Relaxed structures from a DFT study of interstitial H in amorphous In-Ga-Zn oxide (In:Ga:Zn = 1:3:6)

They can include metastable forms and reference structures, such as a clean host or a free molecule. Learned potentials proposed many of the starting structures, and made any amorphous part.

A periodic cell (Ga21HIn7O84Zn42, charge -1), relaxed in HSE06:
155
Lattice="12.3624 0 0 0 12.3624 0 0 0 12.3624" pbc="T T T"
Zn 11.252 3.087 0.111
Zn 10.48 8.339 0.08
O 4.304 10.84 0.173
Ga 6.516 3.809 0.439
In 2.896 8.15 0.473
Ga 5.61 9.618 0.742
O 7.323 2.192 0.834
O 8.691 8.313 0.835
Zn 10.63 12.253 0.834
Ga 1.182 0.953 0.955
O 7.252 5.42 0.96
O 2.391 3.61 1.113
O 9.831 3.637 1.218
Zn 3.431 5.238 1.168
Zn 8.535 10.271 1.211
O 0.076 11.832 1.191
O 6.739 10.954 1.326
Zn 9.981 5.536 1.365
Zn 6.6 0.473 1.546
O 12.032 5.536 1.45
O 2.865 0.739 1.585
O 5.069 4.137 1.626
O 2.091 9.919 1.613
O 0.072 2.226 1.73
O 11.68 8.73 1.656
Ga 3.329 11.329 1.66
Ga 0.416 7.181 1.82
O 4.507 8.567 1.756
Ga 8.864 2.313 1.916
O 9.19 0.44 2.03
O 2.329 6.646 2.003
Ga 0.335 10.222 2.015
Zn 0.83 4.179 2.147
Zn 3.881 2.451 2.162
Ga 6.095 5.524 2.566
Zn 8.459 7.826 2.705
O 5.507 1.345 2.928
O 6.669 7.207 3.055
O 9.549 6.238 3.218
O 8.804 9.715 3.207
O 4.196 11.143 3.25
Ga 0.013 2.061 3.618
Zn 4.177 9.236 3.579
O 8.525 2.296 3.698
O 7.043 4.419 3.673
O 0.373 7.209 3.734
O 12.312 10.368 3.834
Zn 2.401 6.665 3.933
O 0.306 3.826 3.997
O 4.738 5.831 4.033
In 9.089 0.221 4.112
O 1.28 0.814 4.12
Zn 6.62 2.581 4.061
O 3.538 2.992 4.091
Ga 5.141 0.007 4.234
Zn 10.454 9.569 4.249
O 10.992 1.349 4.526
Ga 8.374 5.366 4.453
Zn 11.099 6.464 4.533
Zn 7.411 10.025 4.524
O 6.931 11.935 4.576
O 2.76 8.449 4.714
Zn 0.817 8.882 4.697
Ga 5.893 7.231 4.835
O 5.723 9.146 4.774
Ga 2.685 1.593 5.028
Zn 12.09 12.022 5.046
Ga 3.948 4.493 5.064
O 10.154 11.199 5.264
O 2.446 5.47 5.419
Zn 9.615 2.609 5.461
O 9.609 4.537 5.476
O 10.404 8.091 5.501
O 4.05 0.533 5.625
O 7.485 6.553 5.566
H 8.785 1.023 5.766
O 6.537 2.235 5.944
In 0.813 4.359 5.971
O 1.758 2.518 6.33
O 11.823 5.874 6.364
O 4.883 7.48 6.436
Zn 7.267 0.462 6.48
Zn 8.634 7.764 6.52
O 7.811 9.502 6.477
Ga 2.927 8.315 6.577
O 0.841 8.898 6.669
O 4.481 4.223 6.897
O 0.215 11.987 6.946
In 5.678 9.521 7.006
Zn 9.374 10.619 6.978
Zn 10.112 5.169 7.215
O 3.567 9.902 7.232
Ga 6.035 3.229 7.341
O 9.854 2.514 7.413
In 11.47 7.774 7.412
O 6.002 11.602 7.448
Zn 1.109 1.177 7.666
Zn 4.395 6.106 7.655
Ga 0.376 10.38 7.771
O 8.71 12.255 7.808
Zn 4.451 0.383 7.86
O 9.615 6.944 7.991
O 2.759 7.123 7.96
Zn 10.473 0.785 8.066
O 7.408 4.22 8.132
O 10.932 9.808 8.053
Zn 2.817 3.301 8.205
O 1.111 4.339 8.151
O 2.836 1.391 8.49
O 5.581 2.019 8.626
Zn 1.314 6.161 8.587
Ga 8.886 3.244 8.758
O 12.091 1.778 8.895
Zn 7.277 11.425 8.915
O 5.532 8.993 9.078
O 10.186 4.54 9.154
Zn 11.976 3.67 9.286
O 12.237 7.088 9.343
In 3.374 9.958 9.318
O 1.254 10.135 9.332
O 5.104 5.962 9.436
O 8.461 9.985 9.544
Zn 6.974 5.407 9.557
O 4.078 11.803 9.726
O 10.636 12.033 9.769
Ga 10.245 10.22 9.859
Zn 9.841 6.403 9.954
Zn 7.232 8.66 10.024
O 8.216 2.295 10.163
O 3.084 3.753 10.187
Ga 6.29 1.981 10.325
Zn 3.205 1.149 10.396
O 7.908 6.813 10.364
Zn 4.772 7.652 10.496
Zn 0.651 8.588 10.486
O 6.948 0.087 10.573
Zn 12.111 0.795 10.552
Ga 4.42 4.816 10.731
O 3.081 8.573 10.817
In 8.991 0.463 10.949
O 11.217 9.205 10.945
O 6.098 3.941 10.995
O 0.057 4.038 11.227
Zn 5.2 11.969 11.311
O 1.437 1.284 11.487
O 4.852 1.555 11.466
Zn 1.837 3.319 11.602
Zn 12.226 5.916 11.709
O 10.705 1.365 11.85
O 6.164 8.465 11.777
O 10.338 6.393 11.881
O 4.048 6.127 11.952
O 9.444 11.154 12.139
O 0.948 7.474 12.227
Zn 7.519 7.042 12.294

A periodic cell (Ga21HIn7O84Zn42, charge -1), relaxed in r2SCAN:
155
Lattice="12.3624 0 0 0 12.3624 0 0 0 12.3624" pbc="T T T"
Zn 10.441 8.412 0.092
O 4.199 10.755 0.121
Zn 11.242 3.097 0.218
Ga 6.583 3.883 0.438
In 2.895 8.157 0.508
Ga 5.601 9.642 0.739
Zn 10.697 12.23 0.738
O 7.373 2.271 0.844
O 8.645 8.491 0.828
O 7.327 5.498 0.936
Ga 1.198 0.937 0.958
Zn 6.152 0.718 1.108
Zn 8.454 10.474 1.13
O 6.644 11.136 1.134
O 2.416 3.619 1.159
Zn 3.461 5.255 1.201
O 0.113 11.801 1.176
O 9.871 3.606 1.433
Zn 9.928 5.535 1.378
O 12.014 5.529 1.475
O 2.88 0.721 1.603
O 5.117 4.184 1.628
O 0.105 2.232 1.716
O 11.634 8.753 1.68
O 2.089 9.876 1.724
Ga 3.318 11.301 1.656
Ga 0.372 7.193 1.837
O 4.56 8.533 1.773
O 9.276 0.418 1.929
Ga 8.838 2.252 2.01
O 2.322 6.641 2.021
Ga 0.32 10.222 2.082
Zn 3.84 2.492 2.193
Zn 0.844 4.201 2.188
Ga 6.149 5.538 2.568
Zn 8.473 7.969 2.68
O 5.473 1.398 2.872
O 6.741 7.208 3.108
O 9.548 6.371 3.165
O 8.783 9.914 3.21
O 4.288 11.108 3.195
O 7.207 4.36 3.534
Ga 12.344 2.048 3.598
Zn 4.17 9.208 3.585
O 8.441 2.052 3.833
O 0.348 7.221 3.753
Zn 2.332 6.658 3.946
O 12.271 10.385 3.892
In 9.095 0.013 3.954
O 0.288 3.814 4.027
O 1.243 0.824 4.132
Zn 6.569 2.606 4.054
O 3.503 2.999 4.103
O 4.831 5.77 4.06
Ga 5.172 0.03 4.153
Zn 10.447 9.572 4.291
O 10.874 1.337 4.371
Ga 8.399 5.451 4.383
Zn 11.093 6.418 4.559
Zn 7.391 10.012 4.58
O 6.973 11.967 4.619
O 2.764 8.435 4.719
Zn 0.824 8.912 4.723
O 5.714 9.13 4.797
Ga 5.897 7.207 4.87
Ga 2.671 1.563 5.043
Ga 3.951 4.484 5.083
Zn 12.083 12.076 5.229
Zn 9.703 2.69 5.293
O 9.739 4.637 5.313
O 10.123 11.226 5.316
O 2.462 5.492 5.437
O 10.369 8.076 5.5
O 4.103 0.547 5.572
O 7.478 6.495 5.605
O 6.583 2.271 5.959
In 0.841 4.338 6.014
O 1.79 2.501 6.378
O 11.852 5.862 6.414
Zn 7.122 0.478 6.454
O 4.872 7.433 6.459
Zn 8.611 7.746 6.537
O 7.803 9.493 6.496
H 11.529 0.793 6.641
Ga 2.913 8.251 6.597
O 0.874 8.729 6.687
O 0.977 11.692 6.721
O 4.468 4.188 6.908
In 5.648 9.492 7.03
Zn 9.369 10.615 7.037
O 9.662 2.626 7.24
Zn 10.13 5.109 7.172
O 3.545 9.846 7.266
Ga 6.003 3.206 7.39
In 11.442 7.766 7.431
O 5.924 11.59 7.458
Zn 1.011 1.064 7.611
O 8.631 12.359 7.589
Zn 4.377 6.045 7.676
Ga 0.541 10.296 7.741
Zn 10.457 0.881 7.837
Zn 4.363 0.335 7.87
O 9.598 6.895 7.974
O 2.781 7.097 8.031
O 11.024 9.863 8.012
O 7.346 4.259 8.148
O 1.161 4.366 8.215
Zn 2.744 3.195 8.259
O 2.773 1.295 8.529
Zn 1.289 6.203 8.631
O 5.531 2 8.691
Ga 8.841 3.284 8.718
Zn 7.311 11.487 8.826
O 12.117 1.876 8.878
O 10.185 4.526 9.148
O 5.535 8.976 9.107
Zn 11.997 3.728 9.336
O 12.157 7.025 9.42
In 3.386 9.907 9.361
O 1.264 10.04 9.385
O 8.514 10.019 9.38
Zn 6.991 5.493 9.535
O 5.094 5.923 9.457
O 10.6 12.13 9.63
Ga 10.286 10.3 9.835
O 4.077 11.787 9.775
Zn 9.883 6.414 9.952
Zn 7.266 8.743 10.007
O 8.214 2.325 10.14
O 3.159 3.55 10.275
O 7.939 6.88 10.346
Ga 6.303 1.963 10.373
O 6.985 0.062 10.505
Zn 12.109 0.878 10.487
Zn 3.191 1.085 10.452
Zn 4.799 7.607 10.532
Zn 0.623 8.556 10.528
Ga 4.421 4.755 10.745
O 3.095 8.498 10.843
In 9.026 0.53 10.903
O 11.185 9.207 10.918
O 6.102 3.896 11.01
O 0.041 4.05 11.292
Zn 5.288 11.793 11.264
O 1.451 1.277 11.493
O 5.045 1.393 11.722
Zn 1.815 3.321 11.652
Zn 12.186 5.931 11.739
O 10.747 1.403 11.826
O 6.184 8.508 11.758
O 4.053 6.088 11.948
O 10.287 6.432 11.929
O 9.484 11.166 12.015
Zn 7.569 7.124 12.28
O 0.916 7.491 12.261

A periodic cell (Ga21HIn7O84Zn42, charge -1), relaxed in HSE06:
155
Lattice="12.3624 0 0 0 12.3624 0 0 0 12.3624" pbc="T T T"
Zn 10.466 8.408 0.06
O 4.227 10.818 0.12
Zn 11.232 3.096 0.228
Ga 6.559 3.844 0.439
In 2.913 8.152 0.495
Ga 5.609 9.688 0.706
O 8.68 8.435 0.826
Zn 10.653 12.261 0.785
O 7.461 2.332 0.935
O 7.294 5.474 0.926
Ga 1.176 0.911 1
O 2.417 3.603 1.132
Zn 6.289 0.718 1.167
Zn 3.465 5.237 1.192
Zn 8.453 10.4 1.181
O 6.671 11.111 1.222
O 0.075 11.8 1.188
Zn 9.992 5.557 1.39
O 9.956 3.642 1.525
O 12.056 5.549 1.459
O 2.874 0.717 1.572
O 5.113 4.17 1.636
O 0.104 2.225 1.726
O 4.557 8.589 1.739
O 11.658 8.74 1.652
O 2.091 9.895 1.673
Ga 3.333 11.306 1.655
Ga 0.409 7.204 1.821
O 9.303 0.483 2.017
O 2.341 6.647 2.003
Ga 0.327 10.21 2.047
Ga 8.891 2.32 2.095
Zn 3.87 2.477 2.178
Zn 0.854 4.192 2.167
Ga 6.169 5.516 2.562
Zn 8.482 7.925 2.68
O 5.503 1.4 2.902
O 6.742 7.195 3.085
O 9.576 6.351 3.196
O 8.798 9.85 3.214
O 4.253 11.134 3.219
Ga 12.353 2.078 3.615
O 7.217 4.36 3.556
Zn 4.198 9.226 3.567
O 0.374 7.243 3.734
O 8.48 2.088 3.913
Zn 2.354 6.671 3.926
O 12.29 10.363 3.857
In 9.105 0.065 4.007
O 0.304 3.839 4.014
O 4.844 5.776 4.04
O 1.266 0.852 4.104
Zn 6.59 2.604 4.091
O 3.514 3.01 4.094
Ga 5.173 0.039 4.159
Zn 10.463 9.574 4.263
O 10.919 1.355 4.435
Ga 8.42 5.431 4.403
Zn 11.121 6.464 4.56
Zn 7.402 10.02 4.56
O 6.981 11.968 4.615
O 2.792 8.437 4.7
Zn 0.861 8.921 4.72
Ga 5.918 7.202 4.845
O 5.733 9.123 4.776
Ga 2.679 1.592 5.038
Ga 3.972 4.496 5.067
Zn 12.121 12.043 5.143
O 10.146 11.231 5.282
Zn 9.731 2.691 5.374
O 9.72 4.626 5.381
O 2.48 5.501 5.413
O 10.397 8.107 5.517
O 4.103 0.571 5.572
O 7.503 6.514 5.584
O 6.575 2.249 5.992
In 0.858 4.378 5.992
O 1.756 2.527 6.346
O 11.857 5.881 6.394
O 4.899 7.438 6.436
Zn 7.094 0.454 6.462
Zn 8.635 7.747 6.53
O 7.808 9.486 6.481
Ga 2.954 8.225 6.564
O 0.964 11.666 6.646
H 11.52 0.775 6.699
O 0.899 8.722 6.682
O 4.532 4.232 6.856
In 5.666 9.486 6.998
Zn 9.391 10.589 6.989
Zn 10.137 5.156 7.198
O 3.567 9.824 7.232
O 9.639 2.569 7.304
Ga 5.992 3.206 7.401
In 11.474 7.777 7.431
Zn 0.863 1.089 7.476
O 5.894 11.574 7.46
O 8.615 12.298 7.548
Zn 4.422 6.049 7.665
Ga 0.586 10.296 7.711
Zn 4.35 0.361 7.838
Zn 10.401 0.837 7.87
O 9.631 6.937 7.993
O 2.814 7.096 8.008
O 11.058 9.885 8.003
O 7.338 4.24 8.178
O 1.105 4.373 8.188
O 2.658 1.219 8.42
Zn 2.616 3.133 8.356
Zn 1.334 6.195 8.623
O 5.47 2.022 8.71
Ga 8.825 3.274 8.747
Zn 7.314 11.437 8.806
O 12.147 1.878 8.93
O 10.163 4.531 9.145
O 5.553 8.981 9.078
Zn 11.974 3.733 9.348
In 3.439 9.829 9.306
O 12.223 7.08 9.384
O 8.527 9.984 9.38
O 1.318 10.101 9.363
O 5.096 5.951 9.463
Zn 6.963 5.429 9.61
O 10.494 12.141 9.659
Ga 10.294 10.292 9.785
O 3.979 11.757 9.767
Zn 9.848 6.405 9.96
Zn 7.275 8.715 10.002
Zn 2.579 0.583 10.212
O 8.186 2.309 10.16
O 3.08 3.683 10.234
O 6.931 0.03 10.442
Ga 6.287 1.973 10.375
O 7.923 6.851 10.361
Zn 11.935 0.907 10.52
Zn 0.636 8.598 10.511
Zn 4.829 7.612 10.557
Ga 4.394 4.793 10.735
O 3.131 8.518 10.844
O 11.215 9.284 10.925
In 8.924 0.489 10.963
O 6.075 3.932 11.007
O 0.045 4.029 11.303
Zn 5.165 11.972 11.263
O 1.335 1.217 11.503
Zn 1.833 3.265 11.633
Zn 12.227 5.925 11.739
O 6.204 8.526 11.756
O 10.63 1.426 11.863
O 5.301 1.462 11.907
O 10.332 6.43 11.906
O 4.059 6.107 11.963
O 9.437 11.185 12.097
O 0.946 7.503 12.239
Zn 7.552 7.11 12.297

A periodic cell (Ga21HIn7O84Zn42, charge -1), relaxed in r2SCAN:
155
Lattice="12.3624 0 0 0 12.3624 0 0 0 12.3624" pbc="T T T"
Zn 10.537 8.321 0.07
O 4.195 10.834 0.082
Zn 11.332 3.066 0.321
Ga 6.692 3.858 0.404
In 2.88 8.106 0.498
Zn 10.689 12.198 0.637
Ga 5.593 9.707 0.653
O 7.544 2.268 0.801
O 8.717 8.42 0.802
Ga 1.14 0.883 0.935
O 7.532 5.438 0.934
Zn 6.297 0.693 1.073
O 2.491 3.568 1.071
Zn 8.478 10.377 1.103
Zn 3.51 5.22 1.191
O 6.699 11.093 1.175
O 0.059 11.756 1.183
Zn 9.884 5.481 1.387
O 5.216 4.226 1.542
O 12.02 5.509 1.514
O 2.817 0.685 1.598
O 10.003 3.57 1.582
Ga 3.286 11.279 1.635
O 4.543 8.589 1.691
O 11.604 8.716 1.738
O 2.059 9.853 1.693
O 0.165 2.189 1.818
O 9.311 0.349 1.906
Ga 0.38 7.169 1.884
Ga 8.933 2.203 2.028
O 2.342 6.583 2.022
Zn 3.892 2.429 2.091
Zn 0.941 4.177 2.144
Ga 0.293 10.187 2.082
Ga 6.185 5.496 2.591
Zn 8.542 7.895 2.67
O 5.539 1.351 2.818
O 6.782 7.183 3.048
O 8.84 9.864 3.2
O 4.235 11.105 3.183
O 9.61 6.312 3.256
Zn 4.183 9.197 3.521
O 7.239 4.321 3.564
O 8.449 1.969 3.821
Ga 0.06 2.139 3.754
O 0.405 7.292 3.78
Zn 2.414 6.664 3.93
O 12.281 10.448 3.907
In 9.073 12.29 3.922
O 3.687 3.028 3.972
O 0.504 3.892 4.018
O 4.808 5.796 3.999
Zn 6.562 2.57 4.056
Ga 5.193 12.358 4.092
Zn 10.467 9.588 4.337
O 10.919 1.283 4.374
O 1.313 0.969 4.475
Ga 8.441 5.377 4.45
Zn 7.406 9.927 4.519
Zn 11.161 6.506 4.577
O 6.967 11.879 4.594
O 2.755 8.49 4.689
O 5.718 9.102 4.708
Ga 5.899 7.175 4.822
Zn 0.843 8.972 4.766
Ga 2.87 1.733 5.121
Zn 12.054 12.123 5.125
Ga 3.926 4.463 5.153
Zn 9.623 2.581 5.306
O 10.067 11.224 5.38
O 9.672 4.499 5.477
O 2.538 5.655 5.511
O 4.206 0.553 5.567
O 7.488 6.489 5.578
O 10.372 8.117 5.566
O 6.716 2.215 5.967
In 0.953 4.392 6.091
Zn 7.037 0.379 6.431
O 2.704 3.095 6.37
O 11.913 5.96 6.392
O 4.888 7.513 6.426
Ga 3.008 8.253 6.521
O 7.752 9.379 6.468
O 12.219 2.639 6.554
Zn 8.625 7.654 6.578
O 4.971 4.528 6.703
O 0.784 9.081 6.736
H 11.287 2.707 6.863
In 5.652 9.519 6.971
Zn 9.291 10.411 7.08
O 12.166 12.153 7.106
Zn 10.248 5.182 7.187
O 3.537 9.905 7.154
O 9.744 2.259 7.276
Ga 6.113 3.249 7.327
In 11.51 7.836 7.476
O 5.844 11.583 7.511
O 8.499 12.143 7.551
Zn 4.435 6.119 7.667
Zn 4.272 0.378 7.828
Zn 10.295 0.448 7.764
Zn 0.552 1.459 7.95
Ga 0.262 10.526 7.854
O 9.669 6.898 8.035
O 2.807 7.219 8.032
O 7.505 4.213 8.129
O 10.884 9.838 8.196
O 2.436 1.147 8.292
O 1.193 4.366 8.347
Zn 2.83 3.088 8.366
O 5.375 2.137 8.644
Ga 8.956 3.182 8.659
Zn 1.392 6.192 8.69
Zn 7.217 11.433 8.903
O 10.308 4.424 9.058
O 5.464 8.97 9.083
In 3.395 9.84 9.223
Zn 12.105 3.575 9.41
O 12.333 7.217 9.381
O 1.302 10.584 9.368
Zn 6.999 5.387 9.543
O 5.12 5.981 9.459
O 8.438 9.978 9.465
O 3.888 11.8 9.689
O 10.443 12.204 9.661
Zn 2.075 0.113 9.946
Zn 9.846 6.341 9.959
Zn 7.204 8.66 9.99
O 8.154 2.35 10.082
Ga 10.158 10.361 10.07
O 3.194 3.629 10.22
Zn 11.831 1.235 10.266
Ga 6.217 2.038 10.326
O 7.92 6.823 10.346
O 6.829 0.118 10.474
Zn 4.714 7.64 10.532
Zn 0.704 8.631 10.585
Ga 4.426 4.819 10.738
O 2.899 8.562 10.783
In 8.854 0.612 10.986
O 6.132 3.984 10.984
O 11.314 9.363 11.039
Zn 4.925 12.149 11.237
O 1.286 1.159 11.445
O 0.132 3.979 11.365
Zn 1.939 3.111 11.571
O 6.151 8.473 11.742
O 10.652 1.456 11.83
Zn 12.264 5.845 11.815
O 5.243 1.572 11.92
O 3.994 6.163 11.928
O 10.361 6.373 11.868
O 9.417 11.159 11.926
Zn 7.552 7.096 12.284
O 0.895 7.473 12.321

A periodic cell (Ga21HIn7O84Zn42, charge -1), relaxed in HSE06:
155
Lattice="12.3624 0 0 0 12.3624 0 0 0 12.3624" pbc="T T T"
Zn 10.541 8.32 0.07
O 4.198 10.845 0.079
Zn 11.329 3.049 0.316
Ga 6.686 3.866 0.415
In 2.87 8.113 0.491
Ga 5.581 9.707 0.64
Zn 10.675 12.207 0.653
O 7.532 2.287 0.831
O 8.719 8.415 0.799
Ga 1.137 0.872 0.936
O 7.528 5.439 0.935
Zn 6.3 0.7 1.083
O 2.492 3.573 1.077
Zn 8.463 10.366 1.094
Zn 3.503 5.227 1.189
O 6.69 11.087 1.158
O 0.048 11.759 1.192
Zn 9.891 5.476 1.392
O 5.214 4.246 1.547
O 12.027 5.519 1.522
O 2.808 0.676 1.601
O 10.004 3.567 1.576
Ga 3.292 11.278 1.629
O 4.524 8.604 1.677
O 11.622 8.72 1.727
O 2.057 9.863 1.679
O 0.172 2.183 1.817
O 9.303 0.364 1.924
Ga 0.388 7.177 1.881
Ga 8.929 2.215 2.039
O 2.339 6.598 2.019
Zn 3.878 2.43 2.108
Zn 0.933 4.172 2.145
Ga 0.299 10.191 2.081
Ga 6.189 5.49 2.603
Zn 8.529 7.891 2.665
O 5.538 1.354 2.827
O 6.771 7.18 3.044
O 8.825 9.846 3.201
O 4.24 11.108 3.175
O 9.61 6.314 3.255
Zn 4.193 9.204 3.52
O 7.251 4.322 3.564
O 8.466 1.981 3.836
Ga 0.072 2.131 3.75
O 0.404 7.311 3.775
Zn 2.386 6.674 3.932
O 12.286 10.442 3.903
In 9.066 12.309 3.925
O 3.687 3.025 3.988
O 0.505 3.881 4.018
O 4.828 5.785 4.02
Ga 5.187 0 4.09
Zn 6.575 2.569 4.066
Zn 10.463 9.597 4.317
O 10.929 1.286 4.366
Ga 8.452 5.376 4.445
O 1.317 0.971 4.482
Zn 7.399 9.939 4.526
Zn 11.166 6.522 4.579
O 6.967 11.888 4.583
O 2.766 8.484 4.697
O 5.718 9.092 4.716
Ga 5.911 7.171 4.822
Zn 0.858 8.983 4.783
Ga 2.872 1.732 5.13
Zn 12.051 12.121 5.116
Ga 3.926 4.463 5.154
Zn 9.665 2.594 5.31
O 10.057 11.233 5.351
O 9.68 4.512 5.478
O 2.53 5.636 5.49
O 4.202 0.547 5.56
O 7.5 6.49 5.565
O 10.376 8.13 5.561
O 6.698 2.208 5.975
In 0.949 4.389 6.083
Zn 7.028 0.371 6.428
O 2.68 3.088 6.372
O 11.926 5.969 6.392
O 4.917 7.505 6.433
Ga 3.056 8.229 6.511
O 7.749 9.378 6.474
O 12.2 2.656 6.556
Zn 8.631 7.657 6.565
O 4.951 4.503 6.717
O 0.757 9.096 6.739
H 11.282 2.716 6.892
In 5.659 9.513 6.981
Zn 9.296 10.419 7.053
O 12.155 12.148 7.099
Zn 10.262 5.196 7.189
O 3.55 9.879 7.159
O 9.745 2.269 7.29
Ga 6.111 3.24 7.334
In 11.504 7.851 7.466
O 5.846 11.569 7.508
O 8.505 12.142 7.537
Zn 4.454 6.11 7.672
Zn 4.285 0.379 7.848
Zn 10.293 0.458 7.776
Zn 0.57 1.451 7.908
Ga 0.251 10.53 7.856
O 9.678 6.911 8.025
O 2.815 7.195 8.003
O 7.496 4.201 8.143
O 10.872 9.848 8.192
O 2.442 1.147 8.302
O 1.18 4.369 8.338
Zn 2.803 3.093 8.373
O 5.397 2.123 8.654
Ga 8.953 3.184 8.669
Zn 1.381 6.2 8.656
Zn 7.231 11.43 8.891
O 10.295 4.433 9.058
O 5.46 8.965 9.08
In 3.392 9.835 9.216
O 12.34 7.237 9.349
Zn 12.097 3.591 9.412
O 1.305 10.587 9.356
O 5.118 5.975 9.469
O 8.43 9.976 9.484
Zn 6.988 5.372 9.562
O 3.891 11.783 9.685
O 10.433 12.197 9.665
Zn 2.082 0.103 9.946
Zn 9.839 6.343 9.954
Zn 7.197 8.652 9.991
O 8.167 2.347 10.095
Ga 10.15 10.356 10.06
O 3.189 3.635 10.225
Zn 11.829 1.225 10.28
Ga 6.237 2.033 10.332
O 7.918 6.815 10.342
O 6.851 0.117 10.462
Zn 4.707 7.637 10.535
Zn 0.689 8.626 10.581
Ga 4.423 4.816 10.742
O 2.907 8.574 10.783
In 8.863 0.598 10.975
O 6.125 3.982 10.998
O 11.3 9.362 11.029
Zn 4.943 12.139 11.22
O 0.131 3.976 11.371
O 1.287 1.149 11.451
Zn 1.936 3.106 11.575
O 6.146 8.469 11.743
O 10.638 1.447 11.833
Zn 12.258 5.84 11.835
O 5.266 1.555 11.911
O 3.979 6.159 11.921
O 10.364 6.375 11.866
O 9.415 11.166 11.937
Zn 7.558 7.095 12.28
O 0.902 7.473 12.315
